Relaxed structures from a DFT study of interstitial W in In3AlAs4 (P-43m)

They can include metastable forms and reference structures, such as a clean host or a free molecule. Learned potentials proposed many of the starting structures, and made any amorphous part.

A periodic cell (Al6As24In18W, charge +3, atomic moments summing to 2.3 μB), relaxed in r2SCAN+rVV10:
49
Lattice="-5.9727 -5.9727 5.9727 -5.9727 5.9727 5.9727 -5.9727 0 -11.9455" pbc="T T T"
In -8.93 0 -8.972
As -10.476 -1.376 -7.383
As -7.417 1.47 -7.437
Al -5.967 0.038 -6.103
In -9.097 -3.106 -6.031
In -8.992 2.957 -5.99
As -7.395 -1.39 -4.635
As -10.56 -4.564 -4.485
As -4.58 1.339 -4.452
As -10.546 1.44 -4.54
In -11.981 -2.945 -3.005
In -14.909 0.012 -2.981
In -2.707 0.004 -3.023
In -11.976 3.017 -3.02
W -6.13 -0.116 -2.884
In -9.127 -0.027 -2.946
As -4.42 -1.349 -1.462
As -10.512 4.559 -1.493
As -10.565 -1.467 -1.36
As -16.463 -1.415 -1.436
As -13.363 1.472 -1.435
As -7.364 1.528 -1.437
In -8.935 -2.987 0.007
Al -17.894 -0.006 -0.02
Al -11.987 0.028 -0.001
Al -5.969 -0.017 0.052
In -9.12 3.058 0.086
As -7.317 4.471 1.342
As -13.412 -1.423 1.37
As -7.392 -1.446 1.431
As -1.442 -1.405 1.388
As -4.521 1.413 1.427
As -10.534 1.389 1.461
In -5.912 -2.926 3.001
In -11.913 -2.786 2.97
In -14.906 -0.002 2.953
In -8.896 0.017 2.981
In -5.9 2.993 2.979
In -11.949 2.887 3.06
As -7.343 1.442 4.499
As -7.322 -4.479 4.558
As -10.421 -1.396 4.551
As -13.402 1.387 4.581
Al -11.891 -0.005 5.944
In -8.946 -3.013 5.986
Al -5.984 -0.003 5.978
In -8.858 2.845 6.059
As -7.419 -1.413 7.387
As -10.539 1.431 7.421

A periodic cell (Al6As24In18W, charge +2, atomic moments summing to 3 μB), relaxed in r2SCAN+rVV10:
49
Lattice="-5.9727 -5.9727 5.9727 -5.9727 5.9727 5.9727 -5.9727 0 -11.9455" pbc="T T T"
In -8.957 -0.012 -8.938
As -7.34 1.401 -7.451
W -11.735 2.878 -6.092
In -8.987 -3.003 -5.97
Al -11.893 -0.053 -6.004
Al -5.941 0 -5.972
In -8.833 2.898 -5.957
As -7.383 -1.456 -4.594
As -10.499 -4.566 -4.532
As -4.524 1.423 -4.546
As -10.511 1.324 -4.44
In -14.787 0.025 -3.079
In -11.9 -2.976 -3.01
In -2.979 -0.011 -2.999
In -8.785 -0.102 -2.882
In -11.934 2.985 -2.895
As -4.582 -1.411 -1.476
As -10.503 -1.429 -1.438
As -13.381 1.419 -1.401
As -7.359 1.474 -1.408
As -10.488 4.558 -1.432
In -8.955 -3.006 -0.011
Al -11.925 -0.009 -0.009
Al -5.971 -0.003 -0.01
In -8.976 2.97 -0.012
As -7.381 -1.45 1.413
As -13.353 -1.438 1.413
As -10.522 1.434 1.418
As -4.493 1.379 1.397
As -7.429 4.539 1.398
In -5.953 2.961 2.832
In -9.018 -0.087 2.91
In -11.913 -2.99 2.968
In -5.995 -3.007 2.989
In -14.906 -0.02 2.97
In -11.959 2.964 2.971
As -7.425 -4.547 4.53
As -4.532 -1.466 4.509
As -13.378 1.421 4.527
As -7.464 1.455 4.54
As -10.524 -1.43 4.554
In -8.969 -2.995 5.941
Al -5.989 -5.913 5.974
Al -11.969 -0.01 5.954
In -9.138 2.975 5.974
As -7.365 -1.477 7.344
As -7.401 4.475 7.343
As -10.552 1.36 7.45
As -10.543 -1.346 10.452

A periodic cell (Al6As24In18W, charge +5, net moment 1 μB), relaxed in HSE06:
49
Lattice="-5.9727 -5.9727 5.9727 -5.9727 5.9727 5.9727 -5.9727 0 -11.9455" pbc="T T T"
As -7.377 1.381 -7.454
In -8.988 2.788 -6.002
In -9.001 -2.746 -5.926
Al -5.992 0.026 -5.931
As -10.501 -4.621 -4.613
As -4.541 1.457 -4.573
As -7.361 -1.409 -4.486
As -10.55 1.385 -4.482
In -11.841 3.179 -3.152
In -8.907 0.027 -2.962
In -3.048 0 -2.974
In -12.039 -2.824 -2.838
In -5.805 2.842 -2.806
As -10.423 -1.422 -1.414
As -4.575 -1.417 -1.432
As -13.417 1.4 -1.384
As -7.426 1.439 -1.385
As -16.473 -1.33 -1.323
As -10.569 4.499 -1.341
W -14.847 0.02 0.012
Al -11.76 0.027 0.019
Al -5.982 -0.01 0.012
Al -0.227 0.029 0.003
In -8.91 -2.974 0.054
In -8.927 2.988 0.052
As -13.423 -1.376 1.403
As -1.559 -1.427 1.435
As -4.533 1.441 1.407
As -7.383 -1.418 1.454
As -10.473 1.457 1.483
As -7.426 4.602 1.458
In -6.123 2.864 2.844
In -6.009 -2.994 2.987
In -8.907 0.001 2.993
In -3.06 0.022 2.987
In -11.919 2.981 3.003
In -14.975 0.033 3.23
As -7.468 -4.509 4.499
As -10.506 -1.361 4.54
As -4.609 -1.406 4.515
As -13.338 1.469 4.576
As -7.417 1.467 4.587
In -9.006 -2.986 5.934
In -9.03 2.989 5.937
Al -11.961 -0.013 5.984
Al -5.984 0.032 5.954
As -7.371 -1.477 7.335
As -10.567 1.458 7.389
In -8.998 -0.05 8.743

A periodic cell (Al6As24In18W, charge +4, net moment 2 μB), relaxed in HSE06:
49
Lattice="-5.9727 -5.9727 5.9727 -5.9727 5.9727 5.9727 -5.9727 0 -11.9455" pbc="T T T"
As -7.362 1.371 -7.47
In -8.915 -2.793 -6.001
In -8.927 2.805 -5.982
Al -5.98 0.008 -5.945
As -10.497 -4.594 -4.555
As -4.536 1.449 -4.579
As -7.365 -1.411 -4.492
As -10.525 1.385 -4.515
In -11.862 3.096 -3.119
In -8.917 0.015 -2.969
In -3.03 -0.002 -2.983
In -12.017 -2.855 -2.889
In -5.842 2.867 -2.851
As -16.473 -1.386 -1.398
As -10.437 -1.435 -1.429
As -4.565 -1.425 -1.446
As -13.38 1.403 -1.399
As -7.42 1.432 -1.399
As -10.562 4.473 -1.352
In -8.913 -2.986 0.026
W -14.941 0.004 0.004
Al -11.78 0.02 0.004
Al -5.973 -0.018 -0.001
Al -0.159 0.004 0
In -8.922 2.979 0.048
As -13.382 -1.377 1.382
As -7.383 -1.431 1.437
As -1.512 -1.444 1.428
As -4.518 1.422 1.4
As -7.409 4.593 1.447
As -10.467 1.446 1.471
In -6.097 2.861 2.846
In -5.997 -3.001 2.976
In -8.912 -0.01 2.981
In -3.035 -0.005 2.977
In -11.921 2.97 2.991
In -14.958 -0.024 3.198
As -7.436 -4.533 4.505
As -10.499 -1.387 4.531
As -4.586 -1.428 4.514
As -13.342 1.442 4.559
As -7.406 1.447 4.569
In -8.982 -2.998 5.932
Al -5.965 0.016 5.942
In -9.001 2.993 5.925
Al -11.94 -0.013 5.973
As -7.374 -1.464 7.33
As -10.547 1.464 7.372
In -8.97 -0.013 8.758

A periodic cell (Al6As24In18W, charge +2, net moment 4 μB), relaxed in HSE06:
49
Lattice="-5.9727 -5.9727 5.9727 -5.9727 5.9727 5.9727 -5.9727 0 -11.9455" pbc="T T T"
As -7.394 1.398 -7.423
In -8.927 -2.838 -5.975
Al -11.929 0.015 -5.984
In -8.945 2.902 -5.974
Al -5.968 0.031 -5.947
As -10.61 -4.498 -4.572
As -13.312 -1.469 -4.571
As -7.356 -1.406 -4.504
As -10.508 1.413 -4.521
As -4.538 1.463 -4.54
In -5.944 -2.969 -2.952
In -8.928 0.016 -2.981
In -2.998 0.004 -3.001
In -11.848 3.074 -3.046
In -11.971 -2.896 -2.846
In -5.852 2.904 -2.813
As -13.38 1.434 -1.491
As -16.438 -1.375 -1.424
As -10.462 -1.379 -1.388
As -4.531 -1.4 -1.422
As -7.419 1.421 -1.382
As -10.503 4.554 -1.382
In -8.938 -2.956 0.045
Al -5.959 0.002 0.026
Al -0.081 0.003 -0.032
In -8.932 2.999 0.04
Al -11.882 0.03 0.059
W -14.831 0.128 0.199
As -13.278 -1.526 1.447
As -4.522 1.455 1.426
As -7.374 -1.422 1.458
As -10.491 1.468 1.47
As -7.386 4.567 1.45
In -2.988 0.009 2.95
In -5.965 -2.98 3.007
In -8.918 0.02 2.981
In -5.983 2.971 2.968
In -14.844 -0.02 3.116
As -7.424 -4.531 4.507
As -4.538 -1.395 4.517
As -10.467 -1.372 4.572
As -13.347 1.478 4.586
As -7.387 1.452 4.56
In -8.965 2.995 5.949
In -8.942 -2.991 5.963
Al -11.94 0.012 5.992
As -10.531 1.475 7.385
As -7.417 4.531 7.397
In -8.954 -0.007 8.798

A periodic cell (Al6As24In18W, charge +1, net moment 3 μB), relaxed in HSE06:
49
Lattice="-5.9727 -5.9727 5.9727 -5.9727 5.9727 5.9727 -5.9727 0 -11.9455" pbc="T T T"
As -7.412 1.351 -7.471
In -8.978 -2.833 -6.026
Al -5.984 0.007 -5.963
In -8.962 2.861 -6.03
As -10.75 -4.374 -4.759
As -13.339 -1.472 -4.57
As -7.377 -1.441 -4.537
As -10.523 1.41 -4.532
As -4.592 1.46 -4.539
In -8.915 0.009 -3.025
In -3.055 -0.023 -3.048
In -11.898 3.028 -3.007
In -11.965 -2.951 -2.897
In -5.942 2.966 -2.857
As -10.432 -1.419 -1.474
As -4.566 -1.44 -1.452
As -16.423 -1.374 -1.417
As -13.406 1.398 -1.433
As -7.432 1.417 -1.403
As -10.517 4.516 -1.364
Al -0.114 0.013 -0.091
In -8.968 -2.977 0.047
Al -11.837 -0.027 -0.015
Al -5.978 -0.01 -0.003
In -8.95 2.966 0.052
W -14.842 0.13 0.489
As -13.174 -1.645 1.239
As -7.396 -1.427 1.441
As -4.55 1.455 1.395
As -10.514 1.422 1.461
As -7.396 4.534 1.453
In -2.994 -0.008 2.877
In -5.99 -2.998 2.984
In -8.935 0.002 2.986
In -11.974 2.943 3.007
In -5.963 2.977 2.994
In -14.878 -0.017 3.145
As -7.486 -4.555 4.445
As -4.558 -1.376 4.456
As -7.395 1.435 4.545
As -10.486 -1.393 4.568
As -13.349 1.438 4.645
In -8.947 -2.998 5.947
In -8.979 2.98 5.932
Al -11.928 -0.01 6.021
Al -5.97 -0.004 5.957
As -10.518 1.457 7.399
As -7.406 4.506 7.362
In -8.941 -0.006 8.844

A periodic cell (Al6As24In18W), relaxed in HSE06:
49
Lattice="-5.9727 -5.9727 5.9727 -5.9727 5.9727 5.9727 -5.9727 0 -11.9455" pbc="T T T"
As -7.394 1.392 -7.405
In -8.978 2.952 -6.019
In -8.998 -3.021 -5.942
Al -6.025 -0.032 -5.942
As -4.557 1.393 -4.585
As -10.58 -4.57 -4.518
As -7.445 -1.46 -4.536
As -10.529 1.423 -4.548
In -12.067 -2.893 -3.096
In -6.032 -3.012 -2.986
In -8.991 -0.039 -2.988
In -2.994 -0.029 -3.029
In -11.957 3.002 -3.005
In -5.969 2.951 -3.021
W -10.508 -4.524 -1.469
As -4.568 -1.444 -1.461
As -7.426 1.42 -1.457
As -10.554 -1.464 -1.431
As -13.4 1.439 -1.44
As -10.563 4.571 -1.419
Al -11.957 0.002 -0.032
Al -5.976 0.009 -0.034
Al -0.041 -0.019 0.009
In -8.974 2.998 -0.032
In -8.876 -2.896 0.074
As -13.35 -1.493 1.357
As -10.546 1.441 1.409
As -4.545 1.409 1.424
As -7.412 4.504 1.426
As -7.37 -1.381 1.482
In -14.868 -0.11 2.874
In -5.97 -3.005 3.005
In -9.014 0.015 2.982
In -2.967 -0.026 2.968
In -5.976 2.964 2.975
As -7.43 -4.565 4.523
As -10.559 -1.436 4.526
As -4.541 -1.438 4.542
As -13.434 1.395 4.547
As -7.429 1.427 4.524
As -4.572 4.537 4.537
In -9.005 -3.015 5.926
Al -5.978 0.011 5.947
Al -12.002 -0.018 5.97
In -9.001 2.967 5.951
As -7.497 -1.381 7.332
As -10.554 1.418 7.389
As -7.436 4.506 7.374
In -9.001 0.017 8.971

A periodic cell (Al6As24In18W, charge -1, net moment 1 μB), relaxed in HSE06:
49
Lattice="-5.9727 -5.9727 5.9727 -5.9727 5.9727 5.9727 -5.9727 0 -11.9455" pbc="T T T"
As -7.425 1.458 -7.408
Al -5.868 0.162 -5.991
In -8.932 -2.601 -5.887
Al -11.945 0.101 -5.939
In -8.968 2.983 -5.932
As -10.925 -4.683 -4.564
As -7.162 -1.226 -4.522
As -10.526 1.488 -4.449
In -14.849 0.005 -2.964
In -8.816 0.088 -3.024
In -11.992 -2.932 -2.947
In -3.195 -0.052 -2.924
In -11.993 3.039 -2.886
As -10.189 -1.619 -1.607
As -4.827 -1.6 -1.625
As -16.456 -1.418 -1.418
As -13.201 1.222 -1.364
As -7.339 1.508 -1.406
As -10.492 4.534 -1.335
Al -11.569 -0.209 -0.196
Al -5.854 -0.013 -0.065
In -8.73 -2.999 0.078
In -8.903 2.993 0.074
W -14.691 0.78 0.755
As -13.243 -1.374 1.222
As -10.466 -4.391 1.44
As -10.378 1.294 1.359
As -4.537 1.486 1.421
As -7.294 -1.35 1.491
As -7.439 4.584 1.532
In -12.723 2.192 2.16
In -2.982 0.049 2.937
In -5.955 -2.998 3.037
In -11.941 -2.852 3.008
In -5.985 2.996 3.008
In -8.878 0.019 3.061
In -14.812 0.089 3.36
As -7.482 -4.589 4.462
As -4.587 -1.297 4.516
As -10.456 -1.396 4.603
As -7.431 1.53 4.626
As -13.069 1.471 4.729
In -9.166 3.076 5.896
Al -6.164 5.841 5.881
In -8.911 -3.009 5.958
Al -11.851 -0.047 6.14
As -7.376 -1.418 7.372
As -7.514 4.444 7.407
As -10.448 1.436 7.5

A periodic cell (Al6As24In18W, charge -2), relaxed in HSE06:
49
Lattice="-5.9727 -5.9727 5.9727 -5.9727 5.9727 5.9727 -5.9727 0 -11.9455" pbc="T T T"
As -7.428 1.467 -7.419
Al -5.841 0.198 -6.01
Al -11.951 0.112 -5.929
In -8.994 2.974 -5.943
In -8.928 -2.56 -5.826
As -10.949 -4.718 -4.622
As -7.112 -1.168 -4.53
As -10.542 1.496 -4.428
In -11.968 -2.965 -2.985
In -3.223 -0.033 -2.957
In -8.787 0.109 -3.039
In -14.847 -0.032 -2.944
In -12.055 2.976 -2.807
As -10.114 -1.67 -1.658
As -4.828 -1.595 -1.629
As -7.325 1.536 -1.409
As -13.226 1.114 -1.286
As -10.493 4.542 -1.343
Al -11.495 -0.273 -0.239
Al -5.857 -0.001 -0.074
In -8.686 -3.005 0.093
In -8.929 2.98 0.073
W -14.664 0.866 0.833
As -13.283 -1.311 1.113
As -10.48 -4.335 1.434
As -10.392 1.275 1.363
As -4.528 1.484 1.411
As -7.266 -1.342 1.507
As -7.457 4.572 1.53
In -12.735 2.242 2.205
In -2.973 0.042 2.929
In -12.019 -2.769 2.955
In -6.002 2.978 2.993
In -5.926 -2.997 3.059
In -8.881 0.017 3.062
In -14.814 0.146 3.385
As -7.49 -4.605 4.435
As -4.579 -1.274 4.537
As -4.55 4.523 4.534
As -10.463 -1.407 4.599
As -7.442 1.529 4.627
As -13.022 1.457 4.775
In -8.902 -3.014 5.935
In -9.18 3.067 5.904
Al -6.206 5.807 5.865
Al -11.83 -0.07 6.172
As -7.375 -1.425 7.363
As -7.521 4.409 7.42
As -10.433 1.417 7.525

A periodic cell (Al6As24In18W, charge -4), relaxed in HSE06:
49
Lattice="-5.9727 -5.9727 5.9727 -5.9727 5.9727 5.9727 -5.9727 0 -11.9455" pbc="T T T"
In -8.813 -0.023 -8.911
As -7.251 1.503 -7.431
As -10.478 -1.414 -7.347
Al -11.948 0.011 -5.948
Al -6 -0.021 -5.931
In -8.909 2.891 -5.9
In -9.528 -3.212 -5.581
As -7.03 -1.91 -4.776
As -11.4 -4.831 -4.737
As -13.183 -1.526 -4.447
As -10.471 1.326 -4.438
In -2.979 0.148 -3.283
W -8.359 -3.045 -3.033
In -14.802 -0.078 -2.96
In -11.259 -2.831 -2.764
In -9.057 -0.379 -2.821
In -11.956 2.873 -2.846
As -7.353 1.348 -1.577
As -10.525 4.589 -1.442
As -4.188 -1.158 -1.293
As -13.712 1.61 -1.288
As -10.93 -0.878 -0.96
In -9.049 -2.693 -0.391
In -8.937 2.904 -0.178
Al -5.914 0.06 -0.025
Al -12.381 0.37 0.393
As -10.506 -4.379 1.215
As -7.317 -1.487 1.304
As -7.399 4.499 1.289
As -4.431 1.4 1.423
As -10.427 1.532 1.493
As -13.674 -1.337 1.639
In -15.43 0.343 2.815
In -5.864 -2.951 2.948
In -11.963 -2.925 2.896
In -8.896 -0.084 2.863
In -5.955 2.937 2.882
In -11.439 3.245 3.16
As -12.945 1.334 4.196
As -7.396 -4.584 4.327
As -10.392 -1.523 4.511
As -7.396 1.385 4.469
As -4.496 4.376 4.459
Al -6.239 5.602 5.67
Al -11.884 -0.065 5.866
In -8.765 -3.04 5.987
In -8.989 2.817 5.977
As -10.516 1.286 7.415
As -7.466 4.304 7.418

A periodic cell (Al6As24In18W, charge +6), relaxed in HSE06:
49
Lattice="-5.9727 -5.9727 5.9727 -5.9727 5.9727 5.9727 -5.9727 0 -11.9455" pbc="T T T"
As -7.357 1.352 -7.471
In -8.961 -2.698 -5.973
In -8.957 2.72 -5.978
Al -5.981 0.022 -5.921
As -10.421 -4.61 -4.598
As -4.526 1.449 -4.576
As -7.35 -1.409 -4.474
As -10.555 1.351 -4.479
In -11.803 3.188 -3.182
In -8.903 0.018 -2.952
In -3.034 -0.017 -2.981
In -12.074 -2.787 -2.801
In -5.772 2.812 -2.788
As -16.389 -1.374 -1.375
As -10.42 -1.426 -1.401
As -4.57 -1.422 -1.448
As -13.465 1.37 -1.374
As -7.423 1.432 -1.388
As -10.582 4.471 -1.325
W -14.927 0.009 -0.002
Al -11.767 0.011 0.024
Al -5.974 -0.024 -0.004
Al -0.175 0.011 -0.029
In -8.899 -2.985 0.06
In -8.928 2.963 0.053
As -13.475 -1.374 1.376
As -7.373 -1.424 1.443
As -1.519 -1.431 1.4
As -4.516 1.428 1.378
As -7.425 4.595 1.439
As -10.485 1.442 1.483
In -6.16 2.81 2.78
In -3.036 0.018 2.947
In -5.996 -3.001 2.964
In -8.902 -0.014 2.978
In -11.914 2.971 3
In -14.937 -0.027 3.284
As -7.424 -4.53 4.483
As -10.486 -1.376 4.531
As -4.593 -1.405 4.47
As -13.32 1.465 4.582
As -7.41 1.456 4.572
In -8.983 -3.011 5.911
Al -5.964 0.022 5.919
In -9.016 2.99 5.906
Al -11.943 -0.033 5.972
As -7.337 -1.501 7.295
As -10.561 1.463 7.361
In -8.948 -0.028 8.664

A periodic cell (Al6As24In18W, charge -3, net moment 1 μB), relaxed in HSE06:
49
Lattice="-5.9727 -5.9727 5.9727 -5.9727 5.9727 5.9727 -5.9727 0 -11.9455" pbc="T T T"
In -8.831 -0.023 -8.927
As -7.259 1.526 -7.481
As -10.467 -1.419 -7.353
Al -11.948 -0.001 -5.96
Al -6 0.012 -6.02
In -8.904 2.897 -5.925
In -9.426 -3.194 -5.626
As -11.289 -4.829 -4.792
As -7.098 -1.627 -4.54
As -13.178 -1.532 -4.453
As -10.46 1.327 -4.462
In -2.994 0.128 -3.253
W -8.334 -3.035 -3.034
In -14.8 -0.079 -2.972
In -11.933 2.896 -2.904
In -11.245 -2.867 -2.84
In -9.118 -0.32 -2.765
As -7.374 1.351 -1.554
As -10.517 4.583 -1.456
As -4.222 -1.198 -1.299
As -13.658 1.618 -1.328
As -10.962 -0.959 -0.973
In -9.083 -2.721 -0.354
In -8.93 2.923 -0.159
Al -5.94 0.03 -0.024
Al -12.387 0.351 0.362
As -10.528 -4.415 1.227
As -7.34 -1.508 1.317
As -7.406 4.49 1.326
As -4.445 1.38 1.404
As -10.424 1.478 1.449
As -13.646 -1.356 1.628
In -15.37 0.33 2.792
In -11.968 -2.951 2.908
In -8.892 -0.095 2.884
In -5.941 2.918 2.887
In -5.873 -2.96 2.963
In -11.392 3.154 3.13
As -7.417 -4.579 4.341
As -13.01 1.432 4.344
As -10.414 -1.521 4.51
As -7.393 1.384 4.471
As -4.495 4.386 4.453
Al -6.244 5.611 5.659
Al -11.887 -0.09 5.904
In -8.785 -3.036 5.996
In -8.984 2.814 5.982
As -10.519 1.291 7.422
As -7.468 4.327 7.405

A periodic cell (Al6As24In18W, charge +4), relaxed in HSE06:
49
Lattice="-5.9727 -5.9727 5.9727 -5.9727 5.9727 5.9727 -5.9727 0 -11.9455" pbc="T T T"
As -7.374 1.404 -7.508
In -8.962 2.907 -6.108
Al -6.006 0.022 -5.997
In -9 -2.871 -5.854
Al -11.963 0.033 -5.945
As -10.623 -4.783 -4.774
As -13.342 -1.49 -4.567
As -4.574 1.465 -4.615
As -7.353 -1.415 -4.518
As -10.483 1.443 -4.546
In -11.8 3.201 -3.179
In -11.89 -2.944 -2.967
In -3.111 -0.004 -3.016
In -8.88 0.056 -3.008
In -5.791 2.856 -2.809
As -10.387 -1.435 -1.482
As -4.578 -1.428 -1.407
As -13.321 1.421 -1.424
As -7.41 1.441 -1.384
As -10.503 4.557 -1.404
As -16.58 -1.18 -1.165
In -8.903 -2.956 0.046
W -14.663 0.028 0.01
Al -11.686 0.015 -0.018
Al -5.987 -0.005 0.038
Al -0.527 0.002 0.017
In -8.915 3.015 0.032
As -13.31 -1.394 1.407
As -1.689 -1.507 1.51
As -7.363 -1.439 1.484
As -10.44 1.466 1.469
As -4.56 1.462 1.455
As -7.426 4.592 1.486
In -5.989 -3.024 3.037
In -8.874 0.024 3.001
In -11.916 2.987 2.995
In -6.029 2.969 2.962
In -3.123 0.004 3.051
In -14.959 0.12 3.095
As -7.607 -4.471 4.471
As -10.521 -1.322 4.543
As -4.61 -1.452 4.609
As -13.348 1.481 4.565
As -7.393 1.484 4.606
In -9.051 -2.938 5.971
Al -11.996 -0.004 6
In -9.092 2.906 5.969
As -10.57 1.374 7.461
In -8.999 -0.142 8.87

A periodic cell (Al6As24In18W, charge +2), relaxed in HSE06:
49
Lattice="-5.9727 -5.9727 5.9727 -5.9727 5.9727 5.9727 -5.9727 0 -11.9455" pbc="T T T"
In -8.979 -0.011 -8.924
As -7.381 1.472 -7.46
As -10.382 -1.489 -7.283
In -9.023 2.948 -6.057
Al -11.869 0 -5.984
Al -5.949 0.103 -6.008
In -8.736 -2.976 -5.792
As -10.812 -4.742 -4.692
As -7.262 -1.307 -4.5
As -10.53 1.481 -4.497
In -3.069 0.024 -3.098
In -11.847 -2.958 -2.968
In -5.9 -2.936 -2.974
In -8.898 0.08 -3.022
In -11.913 3.081 -2.931
As -13.416 1.189 -1.644
As -10.38 -1.407 -1.47
As -4.502 -1.377 -1.425
As -7.38 1.447 -1.397
As -10.465 4.6 -1.383
As -16.351 -1.14 -1.323
Al -0.355 -0.089 -0.065
Al -11.806 0.018 -0.068
Al -5.93 0.031 0.039
In -8.905 3.011 0.025
In -8.852 -2.889 0.057
W -14.706 0.238 0.318
As -10.515 -4.429 1.362
As -13.258 -1.445 1.379
As -10.479 1.469 1.42
As -7.378 4.583 1.447
As -7.291 -1.403 1.509
As -4.5 1.479 1.473
In -8.876 0.065 2.96
In -5.937 3.047 2.996
In -11.816 -3.023 3.126
In -5.885 -2.974 3.094
In -14.939 0.169 3.113
As -7.501 -4.547 4.409
As -10.451 -1.34 4.544
As -13.315 1.527 4.575
As -7.325 1.481 4.565
In -8.956 -3.024 5.907
Al -11.966 0.007 5.948
In -9.007 2.943 5.935
As -7.287 -1.557 7.274
As -10.6 1.462 7.347
As -7.532 4.439 7.452
In -8.95 -0.085 8.586

A periodic cell (Al6As24In18W, charge +2, net moment 2 μB), relaxed in HSE06:
49
Lattice="-5.9727 -5.9727 5.9727 -5.9727 5.9727 5.9727 -5.9727 0 -11.9455" pbc="T T T"
As -7.351 1.447 -7.491
As -10.437 -1.433 -7.34
Al -11.913 0.021 -5.994
Al -5.931 0.109 -5.994
In -8.949 2.878 -6.015
In -8.769 -2.823 -5.852
As -10.727 -4.736 -4.496
As -7.28 -1.262 -4.477
As -10.534 1.452 -4.518
In -11.907 -2.87 -2.963
In -5.921 -2.94 -3.002
In -3.018 0.02 -3.02
In -8.935 0.088 -2.971
In -11.887 3.133 -3.042
As -13.248 1.249 -1.688
As -10.395 -1.426 -1.421
As -4.52 -1.403 -1.429
As -16.393 -1.332 -1.376
As -7.373 1.478 -1.42
As -10.497 4.534 -1.348
In -8.847 -2.954 0.034
Al -0.176 -0.087 -0.024
Al -11.816 0.026 -0.04
Al -5.937 0.026 0.011
In -8.906 2.979 0.048
W -14.732 0.44 0.164
As -10.489 -4.446 1.402
As -1.546 -1.495 1.416
As -13.411 -1.405 1.353
As -10.482 1.444 1.446
As -4.53 1.464 1.45
As -7.396 4.577 1.445
As -7.319 -1.412 1.467
In -5.913 -2.966 3.05
In -8.89 0.021 2.974
In -2.999 0.006 2.981
In -5.951 3.036 2.989
In -11.837 -2.966 3.073
In -14.928 0.026 3.151
As -7.413 -4.554 4.485
As -13.309 1.479 4.535
As -7.357 1.462 4.536
As -10.454 -1.364 4.559
In -8.958 -3.043 5.925
In -9.005 2.928 5.928
Al -11.952 0.003 5.971
As -7.348 -1.502 7.29
As -10.564 1.447 7.385
In -8.964 -0.079 8.722

A periodic cell (Al6As24In18W, net moment 2 μB), relaxed in HSE06:
49
Lattice="-5.9727 -5.9727 5.9727 -5.9727 5.9727 5.9727 -5.9727 0 -11.9455" pbc="T T T"
As -7.393 1.408 -7.429
In -8.984 -2.626 -6.026
Al -11.936 0.056 -5.953
In -8.942 2.957 -6.001
Al -5.943 0.078 -5.931
As -10.64 -4.389 -4.748
As -13.322 -1.434 -4.543
As -7.312 -1.348 -4.496
As -10.471 1.44 -4.505
As -4.503 1.483 -4.512
In -8.872 0.051 -2.958
In -11.897 3.036 -3.002
In -11.932 -2.972 -2.941
In -3.156 -0.093 -2.887
In -5.89 2.962 -2.849
As -4.827 -1.619 -1.617
As -10.409 -1.449 -1.496
As -16.437 -1.392 -1.42
As -13.386 1.445 -1.418
As -7.369 1.444 -1.348
As -10.545 4.508 -1.323
Al -0.071 0.017 -0.081
Al -5.857 -0.051 -0.037
Al -11.703 -0.034 0.034
In -8.903 -2.919 0.08
In -8.868 3.043 0.075
W -14.452 0.506 0.705
As -13.149 -1.585 1.312
As -10.335 1.402 1.447
As -4.537 1.479 1.415
As -7.34 -1.372 1.477
As -7.396 4.607 1.538
In -12.7 2.157 2.252
In -2.97 0.039 2.908
In -6.001 -3.039 2.973
In -5.967 2.986 3.012
In -8.855 0.022 3.08
In -14.855 -0.002 3.323
As -4.625 -1.32 4.421
As -7.484 -4.56 4.484
As -10.473 -1.37 4.601
As -7.403 1.521 4.639
As -13.249 1.488 4.747
In -9.086 3.14 5.878
In -8.928 -2.971 5.976
Al -11.884 0.01 6.098
As -10.439 1.482 7.422
As -7.4 4.535 7.377
In -8.921 0.01 8.914

A periodic cell (Al6As24In18W, charge -1, net moment 3 μB), relaxed in HSE06:
49
Lattice="-5.9727 -5.9727 5.9727 -5.9727 5.9727 5.9727 -5.9727 0 -11.9455" pbc="T T T"
In -8.938 0.081 -8.957
As -7.336 1.511 -7.463
In -9.06 -2.683 -6.025
Al -5.899 0.138 -5.981
In -8.925 2.922 -5.956
As -7.354 -1.224 -4.597
As -10.516 1.49 -4.467
As -10.696 -4.83 -4.282
In -11.881 -2.885 -3.057
In -14.883 0.016 -2.971
In -8.886 0.077 -2.951
In -11.948 3.137 -2.992
In -3.12 -0.077 -2.844
As -4.844 -1.592 -1.618
As -13.038 1.227 -1.577
As -10.321 -1.54 -1.483
As -7.345 1.471 -1.366
As -16.425 -1.377 -1.338
As -10.494 4.509 -1.317
In -8.807 -3.021 0.03
Al -11.69 -0.126 -0.041
Al -5.859 -0.029 -0.027
Al -0.086 -0.05 0.063
In -8.904 2.977 0.092
W -14.495 0.729 0.447
As -13.274 -1.482 1.383
As -1.568 -1.471 1.416
As -10.387 1.339 1.437
As -10.43 -4.479 1.467
As -7.344 -1.384 1.458
As -4.544 1.487 1.455
As -7.428 4.603 1.517
In -12.753 2.269 2.091
In -5.986 -2.977 3.02
In -5.958 3.053 3.023
In -11.863 -2.968 3.065
In -8.862 0.016 3.072
In -14.793 -0.084 3.251
As -7.401 -4.578 4.543
As -4.667 -1.241 4.491
As -10.452 -1.394 4.605
As -13.176 1.463 4.609
As -7.438 1.572 4.618
In -9.181 3.093 5.894
In -8.924 -3.016 5.973
Al -6.017 0.138 6.017
Al -11.895 -0.012 6.074
As -7.408 -1.401 7.363
As -10.489 1.449 7.473
